Relaxed surfaces of CsY21Ni14Si14Cl14 (P-3)

Miller indices refer to the conventional cell with roughly a = 10.5 Å, c = 16.0 Å. A slab's termination, or an adsorbate's site, needn't be the most stable one. Unless it was free, the lattice is the bulk crystal's, which may come from another functional.

A (0001) slab (28 Cl, 2 Cs, 28 Ni, 28 Si and 42 Y atoms), relaxed in r2SCAN+rVV10:
128
Lattice="10.5113 0 0 0 18.2061 0 0 0 32.6204" pbc="T T F"
Cs 0 18.201 8.291
Cl 4.498 0.861 10.829
Cl 0.743 2.121 10.792
Cl 7.526 3.438 10.828
Cl 3.751 4.746 10.84
Cl 10.509 6.047 10.84
Cl 6.756 7.361 10.841
Cl 2.999 8.667 10.842
Cl 9.758 9.974 10.843
Cl 6.006 11.279 10.843
Cl 2.246 12.591 10.844
Cl 9.021 13.905 10.831
Cl 5.262 15.193 10.841
Cl 1.481 16.509 10.793
Cl 8.302 17.783 10.792
Y 6.754 1.312 12.542
Y 3.02 2.602 12.54
Y 9.751 3.91 12.535
Y 6.007 5.202 12.514
Y 2.251 6.5 12.51
Y 9.007 7.802 12.508
Y 5.254 9.103 12.508
Y 1.5 10.402 12.511
Y 8.256 11.704 12.513
Y 4.505 13.006 12.516
Y 0.747 14.294 12.539
Y 7.508 15.593 12.54
Y 3.773 16.911 12.543
Y 0.005 0 12.607
Si 2.264 0.436 14.347
Si 9.007 1.74 14.345
Si 5.259 3.039 14.334
Si 1.502 4.333 14.323
Si 8.256 5.638 14.325
Si 4.503 6.935 14.321
Si 0.749 8.234 14.321
Si 7.507 9.536 14.32
Si 3.752 10.837 14.322
Si 10.509 12.133 14.329
Si 6.756 13.435 14.328
Si 3.005 14.74 14.326
Si 9.761 16.031 14.347
Si 6.015 17.342 14.33
Ni 4.512 0.869 14.368
Ni 0.754 2.168 14.354
Ni 7.509 3.471 14.363
Ni 3.754 4.768 14.359
Ni 0 6.067 14.357
Ni 6.756 7.369 14.356
Ni 3.002 8.669 14.355
Ni 9.76 9.968 14.354
Ni 6.005 11.269 14.358
Ni 2.252 12.571 14.359
Ni 9.009 13.867 14.363
Ni 5.258 15.173 14.366
Ni 1.505 16.472 14.356
Ni 8.263 17.772 14.357
Y 0.003 0.001 16.325
Y 6.759 1.301 16.319
Y 3.005 2.605 16.319
Y 9.762 3.901 16.313
Y 6.005 5.202 16.308
Y 2.251 6.498 16.302
Y 9.007 7.803 16.301
Y 5.252 9.102 16.296
Y 1.497 10.402 16.303
Y 8.258 11.702 16.304
Y 4.501 13.006 16.305
Y 0.755 14.303 16.315
Y 7.509 15.607 16.316
Y 3.759 16.907 16.317
Ni 2.254 0.434 18.265
Si 4.507 0.869 18.299
Ni 9.011 1.734 18.264
Si 0.752 2.169 18.3
Ni 5.256 3.036 18.263
Si 7.511 3.465 18.295
Ni 1.501 4.335 18.261
Si 3.754 4.77 18.297
Ni 8.258 5.632 18.257
Si 10.508 6.064 18.287
Ni 4.502 6.936 18.266
Si 6.76 7.363 18.275
Ni 0.743 8.234 18.253
Si 2.992 8.667 18.273
Ni 7.504 9.537 18.263
Si 9.752 9.968 18.29
Ni 3.75 10.837 18.264
Si 6.006 11.278 18.273
Ni 10.509 12.136 18.255
Si 2.251 12.569 18.295
Ni 6.758 13.442 18.258
Si 9.011 13.874 18.292
Ni 3.004 14.738 18.262
Si 5.258 15.176 18.291
Ni 9.762 16.04 18.262
Si 1.504 16.472 18.298
Ni 6.007 17.342 18.266
Si 8.26 17.773 18.3
Y 5.251 9.103 20.013
Y 0.002 0 20.112
Y 6.76 1.301 20.113
Y 3.004 2.603 20.11
Y 9.76 3.901 20.106
Y 6.015 5.193 20.085
Y 2.236 6.501 20.08
Y 9.013 7.791 20.078
Y 1.482 10.398 20.078
Y 8.258 11.716 20.08
Y 4.508 13.016 20.081
Y 0.75 14.303 20.105
Y 7.51 15.605 20.107
Y 3.756 16.907 20.11
Cl 2.256 0.436 21.778
Cl 9.011 1.742 21.779
Cl 5.258 3.056 21.781
Cl 1.505 4.357 21.78
Cl 8.241 5.665 21.793
Cl 4.513 6.982 21.829
Cl 0.757 8.242 21.792
Cl 7.465 9.526 21.828
Cl 3.775 10.8 21.827
Cl 10.505 12.116 21.779
Cl 6.746 13.404 21.789
Cl 3.01 14.718 21.777
Cl 9.761 16.03 21.777
Cl 6.009 17.335 21.778
Cs 5.255 9.108 24.329

A (3-1-22) slab (56 Cl, 4 Cs, 56 Ni, 56 Si and 84 Y atoms), relaxed in r2SCAN+rVV10 with the first 128 atoms held:
256
Lattice="19.3452 0 0 -7.9225 25.3561 0 0 0 31.6295" pbc="T T F"
Y 0.844 1.809 12.751
Y 2.479 5.421 12.767
Y 4.107 9.042 12.766
Y 5.732 12.657 12.753
Y 7.37 16.297 12.754
Y 8.995 19.905 12.753
Y 10.583 23.555 12.78
Si 12.914 0.718 12.878
Si 14.535 4.342 12.893
Si 16.18 7.955 12.89
Si -1.528 11.59 12.889
Si 0.093 15.209 12.889
Si 1.717 18.836 12.888
Si 3.352 22.459 12.894
Cl 5.108 6.414 13.148
Cl 11.659 20.919 13.135
Cl -6.075 24.496 13.136
Cl 3.473 2.793 13.159
Cl 6.748 10.041 13.161
Cl 8.401 13.646 13.175
Cl 10.004 17.271 13.16
Ni 14.157 2.336 13.934
Ni 15.791 5.954 13.934
Ni -1.924 9.583 13.934
Ni -0.287 13.205 13.936
Ni 1.341 16.826 13.929
Ni 2.975 20.447 13.933
Ni 4.604 24.071 13.935
Y 17.018 3.23 14.229
Y -0.695 6.849 14.233
Y 0.934 10.476 14.233
Cs 11.423 12.284 14.231
Y 2.566 14.092 14.229
Y 4.195 17.719 14.229
Y 5.827 21.338 14.233
Y 7.461 24.962 14.231
Ni 18.242 0.497 14.526
Ni 0.525 4.121 14.529
Ni 2.159 7.741 14.532
Ni 3.788 11.363 14.526
Ni 5.424 14.985 14.528
Ni 7.055 18.613 14.527
Ni 8.689 22.232 14.527
Cl 9.575 0.072 15.326
Cl 11.186 3.648 15.326
Cl 12.841 7.297 15.301
Cl 14.444 10.922 15.286
Cl -3.247 14.527 15.301
Cl -1.608 18.153 15.314
Cl 0.027 21.775 15.303
Si 0.148 2.109 15.567
Si 1.783 5.732 15.573
Si 3.407 9.359 15.573
Si 5.029 12.977 15.572
Si 6.666 16.613 15.571
Si 8.31 20.226 15.568
Si 9.932 23.85 15.583
Y 12.262 1.012 15.682
Y 13.85 4.662 15.709
Y 15.475 8.27 15.708
Y -2.232 11.91 15.709
Y -0.607 15.525 15.696
Y 1.022 19.147 15.694
Y 2.657 22.759 15.711
Y 2.876 3.05 15.921
Y 4.515 6.69 15.922
Y 6.139 10.298 15.92
Y 7.728 13.948 15.948
Y 9.411 17.558 15.919
Y 11.046 21.17 15.935
Y -6.671 24.791 15.934
Si 2.136 16.467 16.046
Si 14.961 1.983 16.057
Si 16.582 5.602 16.057
Si -1.139 9.229 16.056
Si 0.496 12.852 16.062
Si 3.757 20.091 16.061
Si 5.401 23.704 16.058
Cl 3.892 0.434 16.329
Cl 5.545 4.038 16.343
Cl 7.149 7.664 16.328
Cl 8.803 11.312 16.303
Cl 10.415 14.889 16.304
Cl 12.04 18.542 16.327
Cl -5.67 22.163 16.316
Ni 16.202 3.598 17.104
Ni -1.515 7.219 17.097
Ni 0.119 10.84 17.101
Ni 1.748 14.464 17.103
Ni 3.379 18.085 17.102
Ni 5.013 21.703 17.102
Ni 6.643 25.332 17.102
Y 17.424 0.869 17.401
Cs 8.567 2.677 17.399
Y -0.29 4.485 17.397
Y 1.339 8.111 17.397
Y 2.972 11.731 17.401
Y 4.606 15.355 17.399
Y 6.24 18.979 17.396
Y 7.872 22.598 17.401
Ni 0.932 1.755 17.694
Ni 2.569 5.378 17.696
Ni 4.199 9.006 17.695
Ni 5.833 12.624 17.695
Ni 7.464 16.246 17.694
Ni 9.092 19.87 17.697
Ni 10.726 23.49 17.7
Cl 11.589 1.315 18.454
Cl 13.242 4.92 18.469
Cl 14.882 8.546 18.482
Cl -2.828 12.168 18.47
Cl -1.203 15.821 18.494
Cl 0.408 19.397 18.494
Cl 2.063 23.046 18.469
Si 2.173 3.37 18.74
Si 3.81 7.006 18.739
Si 5.455 10.619 18.736
Si 8.715 17.858 18.735
Si 10.35 21.481 18.741
Si -7.371 25.108 18.741
Si 7.076 14.243 18.751
Y 1.484 16.761 18.85
Y 14.258 2.303 18.877
Y 15.882 5.918 18.864
Y -1.834 9.54 18.862
Y -0.199 13.152 18.879
Y 3.072 20.411 18.877
Y 4.697 24.019 18.876
Ni 15.94 1.532 8.363
Ni 17.555 5.161 8.367
Ni -0.165 8.786 8.37
Ni 1.466 12.412 8.369
Ni 3.095 16.037 8.372
Ni 4.736 19.656 8.37
Ni 6.386 23.27 8.364
Si 0.911 10.482 9.248
Si 7.467 24.96 9.25
Si 17.002 3.233 9.252
Si -0.719 6.857 9.251
Si 2.545 14.105 9.25
Si 4.178 17.728 9.253
Si 5.815 21.348 9.253
Y 18.11 0.565 9.677
Y 0.391 4.186 9.67
Y 2.018 7.805 9.673
Y 3.647 11.427 9.67
Y 5.281 15.05 9.669
Y 6.914 18.671 9.669
Y 8.549 22.286 9.678
Cl 1.42 1.522 9.937
Cl 3.029 5.169 9.939
Cl 4.659 8.797 9.941
Cl 6.301 12.416 9.943
Cl 7.937 16.035 9.942
Cl 9.591 19.659 9.938
Cl 11.293 23.234 9.99
Y 15.059 1.929 11.101
Y 16.689 5.549 11.102
Y -1.017 9.171 11.101
Y 0.61 12.798 11.098
Y 2.245 16.42 11.103
Y 3.873 20.045 11.103
Y 5.507 23.667 11.101
Ni 17.8 2.875 11.346
Ni 0.079 6.5 11.35
Ni 1.709 10.123 11.349
Ni 3.343 13.746 11.349
Ni 4.977 17.368 11.349
Ni 6.613 20.987 11.347
Ni 8.255 24.604 11.346
Cs -4.844 21.801 11.38
Cl 11.068 5.912 12.104
Cl -3.388 16.792 12.069
Cl -1.797 20.415 12.054
Cl -0.143 24.009 12.088
Cl 9.404 2.293 12.204
Cl 12.654 9.597 12.235
Cl 14.254 13.151 12.236
Si 17.45 0.861 12.431
Si -0.259 4.475 12.429
Si 1.369 8.098 12.435
Si 3 11.719 12.429
Si 4.642 15.339 12.429
Si 6.266 18.965 12.429
Si 7.889 22.582 12.433
Y 11.821 3.39 12.681
Y 13.453 7.005 12.699
Y 15.149 10.607 12.672
Y -2.617 14.26 12.697
Y -0.977 17.854 12.694
Y 0.665 21.504 12.696
Y 2.269 25.119 12.682
Y 3.262 0.701 18.933
Y 6.536 7.955 18.93
Y 8.169 11.571 18.949
Y 9.799 15.198 18.947
Y 11.403 18.813 18.933
Y -6.301 22.463 18.935
Y 4.841 4.354 18.957
Si 16.989 3.242 19.2
Si -0.725 6.862 19.195
Si 0.903 10.486 19.2
Si 2.539 14.1 19.198
Si 4.178 17.734 19.197
Si 5.801 21.351 19.2
Si 7.425 24.978 19.2
Cl 5.736 1.809 19.394
Cl 7.336 5.364 19.394
Cl 10.586 12.668 19.426
Cl 8.922 9.048 19.525
Cl 12.21 16.307 19.541
Cl -5.481 19.902 19.575
Cl -3.89 23.525 19.561
Cs -2.434 18.515 20.249
Ni 16.647 1.215 20.281
Ni -1.065 4.838 20.281
Ni 0.565 8.461 20.28
Ni 2.19 12.085 20.283
Ni 3.812 15.713 20.283
Ni 5.455 19.33 20.283
Ni 7.09 22.949 20.28
Y 0.034 2.162 20.531
Y 1.661 5.789 20.528
Y 3.3 9.412 20.527
Y 4.931 13.031 20.529
Y 6.56 16.649 20.529
Y 8.194 20.272 20.527
Y 9.822 23.897 20.526
Cl 0.774 17.082 21.64
Cl 13.689 2.545 21.686
Cl 15.331 6.164 21.688
Cl -2.384 9.791 21.691
Cl -0.775 13.439 21.692
Cl 2.476 20.658 21.691
Cl 4.13 24.282 21.688
Y 16.342 3.534 21.96
Y -1.373 7.155 21.957
Y 0.254 10.775 21.959
Y 1.88 14.396 21.953
Y 3.518 18.031 21.952
Y 5.154 21.646 21.96
Y 6.786 25.266 21.96
Si 17.445 0.855 22.379
Si -0.267 4.479 22.381
Si 1.364 8.103 22.378
Si 2.988 11.728 22.378
Si 4.6 15.357 22.38
Si 6.252 18.969 22.377
Si 7.889 22.589 22.377
Ni 18.524 2.549 23.26
Ni 0.809 6.174 23.26
Ni 2.434 9.799 23.262
Ni 4.049 13.428 23.267
Ni 5.681 17.047 23.266
Ni 7.331 20.661 23.26
Ni 8.972 24.279 23.257

A (0001) slab (14 Cl, 1 Cs, 14 Ni, 14 Si and 21 Y atoms), relaxed in r2SCAN+rVV10 with the first 28 atoms held:
64
Lattice="10.5113 0 0 -5.2556 9.103 0 0 0 29.9804" pbc="T T F"
Y 0 0 13.67
Y 6.754 1.3 13.672
Y 3.004 2.604 13.672
Y -0.753 3.904 13.668
Y 6.008 5.199 13.672
Y 2.251 6.499 13.668
Y -1.499 7.803 13.668
Ni 2.252 0.434 15.617
Ni 9.01 1.733 15.617
Si 0.753 2.175 15.637
Ni 5.256 3.034 15.613
Ni 1.504 4.338 15.614
Ni -2.25 5.632 15.614
Si 0 6.069 15.644
Ni 4.506 6.936 15.617
Si -3.748 7.363 15.637
Ni 0.747 8.236 15.614
Si 2.995 8.667 15.637
Si 4.501 0.867 15.652
Si 7.51 3.464 15.652
Si 3.756 4.772 15.652
Y 0 0 17.389
Y 6.746 1.297 17.448
Y 3.006 2.612 17.448
Y -0.747 3.91 17.447
Y 6.015 5.194 17.448
Y 2.243 6.501 17.447
Y -1.496 7.795 17.447
Cl 4.505 0.868 8.226
Cl 0.751 2.167 8.226
Cl 7.507 3.468 8.226
Cl 3.755 4.768 8.226
Cl 0 6.069 8.225
Cl -3.754 7.37 8.226
Cl 3.004 8.67 8.226
Y 0 0 9.877
Y 6.758 1.3 9.875
Y 3.002 2.6 9.875
Y -0.751 3.901 9.874
Y 6.006 5.203 9.875
Y 2.253 6.503 9.874
Y -1.502 7.803 9.874
Si 2.253 0.434 11.7
Ni 4.505 0.867 11.715
Si 9.009 1.734 11.7
Ni 0.75 2.168 11.718
Si 5.256 3.034 11.701
Ni 7.507 3.468 11.715
Si 1.502 4.335 11.698
Ni 3.754 4.768 11.715
Si -2.252 5.635 11.698
Ni 0 6.069 11.715
Si 4.505 6.935 11.7
Ni -3.754 7.369 11.718
Si 0.751 8.236 11.698
Ni 3.003 8.669 11.718
Cl 2.221 0.426 19.216
Cl 9.032 1.71 19.216
Cl 5.256 3.034 19.167
Cl 1.497 4.32 19.178
Cl -2.263 5.647 19.178
Cl 4.514 6.967 19.216
Cl 0.766 8.24 19.178
Cs 0 0 21.625

A (3-1-21) slab (56 Cl, 4 Cs, 56 Ni, 56 Si and 84 Y atoms), relaxed in r2SCAN+rVV10 with the first 129 atoms held:
256
Lattice="19.3452 0 0 5.0669 23.865 0 0 0 31.7766" pbc="T T F"
Cs 16.49 0.606 12.522
Si 3.538 2.109 12.671
Si 1.491 5.531 12.672
Si 18.794 8.929 12.674
Si 16.746 12.335 12.677
Si 14.706 15.747 12.67
Si 12.679 19.159 12.684
Si 10.63 22.559 12.671
Y 0.839 2.817 13.435
Y 18.093 6.204 13.417
Y 16.062 9.6 13.419
Y 14.011 13.024 13.418
Y 11.975 16.425 13.432
Y 9.935 19.831 13.433
Y 7.902 23.236 13.416
Ni 8.854 0.672 13.488
Ni 6.819 4.081 13.487
Ni 4.78 7.489 13.488
Ni 2.736 10.896 13.486
Ni 20.044 14.306 13.482
Ni 18.004 17.713 13.489
Ni 15.967 21.126 13.486
Cl 0.166 0.129 14.178
Y 6.001 1.272 14.203
Cl 11.814 2.429 14.211
Cl 17.497 3.495 14.177
Y 3.961 4.685 14.205
Cl 9.77 5.875 14.234
Cl 15.453 6.94 14.2
Y 1.922 8.097 14.207
Cl 7.756 9.241 14.233
Cl 13.398 10.33 14.22
Y 19.229 11.505 14.203
Cl 5.684 12.66 14.214
Cl 11.382 13.745 14.2
Y 17.184 14.914 14.203
Cl 3.648 16.072 14.224
Cl 9.341 17.162 14.186
Y 15.15 18.321 14.207
Cl 20.953 19.49 14.21
Cl 7.305 20.575 14.197
Y 13.105 21.73 14.208
Cl 18.937 22.905 14.191
Ni 3.143 1.881 14.923
Ni 20.449 5.289 14.924
Ni 18.413 8.697 14.923
Ni 16.368 12.109 14.925
Ni 14.33 15.522 14.922
Ni 12.291 18.928 14.928
Ni 10.253 22.338 14.925
Y 9.174 3.165 14.993
Y 7.083 6.553 14.976
Y 5.087 9.999 14.995
Y 3.055 13.403 14.977
Y 20.36 16.81 14.979
Y 18.324 20.21 14.993
Y 16.273 23.635 14.992
Si 8.474 0.44 15.736
Si 6.431 3.839 15.738
Si 4.384 7.261 15.74
Si 2.359 10.675 15.739
Si 19.655 14.075 15.727
Si 17.628 17.488 15.741
Si 15.588 20.9 15.734
Cs 10.778 8.763 15.888
Si 3.928 0.039 16.036
Si 1.901 3.452 16.05
Si 19.197 6.851 16.037
Si 17.172 10.266 16.037
Si 15.125 13.688 16.038
Si 13.082 17.086 16.04
Si 11.035 20.492 16.042
Y 1.197 0.717 16.798
Y 18.502 4.123 16.799
Y 16.469 7.528 16.782
Y 14.473 10.974 16.8
Y 12.382 14.361 16.783
Y 10.35 17.757 16.785
Y 8.3 21.182 16.784
Ni 14.333 22.463 16.848
Ni 7.226 2.005 16.855
Ni 5.188 5.418 16.852
Ni 3.143 8.83 16.853
Ni 20.453 12.238 16.853
Ni 18.414 15.646 16.854
Ni 16.37 19.053 16.852
Cl 13.8 8.286 17.544
Cl 11.786 11.652 17.543
Cl 12.215 0.365 17.59
Cl 17.908 1.454 17.552
Y 4.372 2.613 17.573
Cl 10.175 3.782 17.576
Cl 15.872 4.867 17.563
Y 2.327 6.022 17.574
Cl 8.159 7.197 17.557
Y 19.635 9.429 17.569
Cl 6.103 10.586 17.577
Y 17.595 12.842 17.571
Cl 4.059 14.032 17.6
Cl 9.742 15.098 17.566
Y 15.556 16.254 17.573
Cl 21.39 17.398 17.599
Cl 7.686 18.487 17.586
Y 13.518 19.662 17.569
Cl 19.318 20.817 17.58
Cl 5.67 21.902 17.566
Y 11.473 23.071 17.569
Y 9.581 1.102 18.345
Ni 1.512 3.221 18.294
Ni 18.82 6.63 18.291
Ni 16.777 10.038 18.289
Ni 14.737 13.446 18.29
Y 20.717 14.71 18.342
Ni 12.702 16.854 18.289
Ni 10.657 20.266 18.29
Y 16.689 21.56 18.343
Ni 8.619 23.679 18.288
Y 7.545 4.502 18.359
Y 5.495 7.927 18.358
Y 3.463 11.322 18.359
Y 18.721 18.156 18.361
Si 6.85 1.78 19.106
Si 4.81 5.192 19.1
Si 2.763 8.597 19.102
Si 20.065 11.996 19.104
Si 18.018 15.418 19.105
Si 15.993 18.832 19.105
Si 13.944 22.232 19.093
Cs 5.067 16.92 19.254
Ni 4.279 2.56 8.378
Ni 2.24 5.97 8.378
Ni 19.546 9.382 8.379
Ni 17.509 12.787 8.381
Ni 15.467 16.194 8.38
Ni 13.432 19.613 8.385
Ni 11.384 23.016 8.379
Si 5.212 0.804 9.303
Si 3.158 4.203 9.302
Si 20.473 7.621 9.3
Si 18.428 11.025 9.305
Si 16.393 14.433 9.304
Si 14.348 17.84 9.303
Si 12.306 21.257 9.307
Y 2.491 1.479 10.108
Y 19.785 4.905 10.109
Y 17.741 8.298 10.109
Y 15.699 11.705 10.11
Y 13.673 15.11 10.104
Y 11.645 18.543 10.11
Y 9.583 21.951 10.104
Cl 4.883 14.497 10.56
Cl 19.115 2.173 10.794
Cl 17.114 5.588 10.77
Cl 15.074 9.018 10.775
Cl 13.021 12.433 10.77
Cl 10.916 15.832 10.77
Cl 8.91 19.176 10.77
Cl 6.896 22.651 10.761
Y 5.533 3.313 10.885
Cl 11.175 4.368 10.867
Y 3.492 6.714 10.882
Y 20.79 10.123 10.885
Y 18.747 13.53 10.888
Y 16.712 16.942 10.885
Cl 22.413 18.003 10.928
Y 14.67 20.351 10.892
Y 12.635 23.768 10.891
Cl 13.309 0.969 10.978
Cl 9.171 7.812 10.961
Cl 7.122 11.248 10.958
Cl 20.379 21.49 10.977
Ni 4.809 0.557 11.523
Ni 2.763 3.968 11.524
Ni 20.074 7.384 11.523
Ni 18.035 10.791 11.528
Ni 15.992 14.199 11.526
Ni 13.937 17.6 11.523
Ni 11.9 21.006 11.525
Cs 7.553 16.058 11.6
Y 10.827 1.858 11.778
Y 8.791 5.26 11.762
Y 6.748 8.672 11.768
Y 4.664 12.027 11.767
Y 21.951 15.471 11.767
Y 19.982 18.888 11.78
Y 17.876 22.268 11.764
Si 8.093 2.531 12.339
Si 6.046 5.934 12.322
Si 4.009 9.332 12.342
Si 21.303 12.746 12.341
Si 19.265 16.165 12.337
Si 17.238 19.559 12.336
Si 15.184 22.985 12.337
Si 2.279 1.365 19.44
Si 19.586 4.773 19.441
Si 17.546 8.183 19.435
Si 13.464 14.999 19.436
Si 11.438 18.406 19.435
Si 9.389 21.833 19.438
Si 15.516 11.598 19.453
Y 18.872 2.03 20.012
Y 16.833 5.442 20.013
Y 14.808 8.859 20.015
Y 12.767 12.271 20.015
Y 10.732 15.672 20.002
Y 8.751 19.124 20.015
Y 6.645 22.501 20.002
Ni 3.52 6.735 20.249
Ni 14.703 20.374 20.249
Ni 12.665 23.78 20.25
Ni 5.561 3.327 20.25
Ni 20.826 10.142 20.254
Ni 18.792 13.557 20.254
Ni 16.744 16.966 20.254
Cl 12.38 9.726 20.806
Cl 8.247 16.555 20.792
Cl 6.251 19.893 20.793
Y 4.84 0.588 20.891
Cl 16.517 2.936 20.936
Y 2.801 3.991 20.886
Cl 14.461 6.35 20.908
Y 20.104 7.394 20.889
Y 18.065 10.805 20.893
Cl 10.378 13.161 20.901
Y 16.024 14.217 20.895
Y 13.989 17.628 20.89
Y 11.953 21.042 20.888
Cl 23.629 23.378 20.935
Cl 10.548 1.681 21.005
Cl 8.515 5.098 21.002
Cl 6.477 8.508 21.002
Cl 4.439 11.935 21.006
Cl 21.785 15.347 20.98
Cl 19.723 18.721 21.009
Cl 17.655 22.135 21.008
Y 7.895 2.408 21.671
Y 5.854 5.818 21.667
Y 3.812 9.223 21.669
Y 21.113 12.617 21.669
Y 19.062 16.046 21.67
Y 17.037 19.457 21.671
Y 14.996 22.863 21.663
Si 5.162 3.091 22.473
Si 3.123 6.496 22.47
Si 20.426 9.899 22.476
Si 18.396 13.319 22.476
Si 16.343 16.727 22.477
Si 14.306 20.135 22.473
Si 12.266 23.545 22.474
Ni 6.079 1.325 23.396
Ni 4.041 4.734 23.396
Ni 2.007 8.139 23.398
Ni 19.312 11.55 23.398
Ni 17.271 14.963 23.398
Ni 15.225 18.373 23.397
Ni 13.187 21.781 23.395
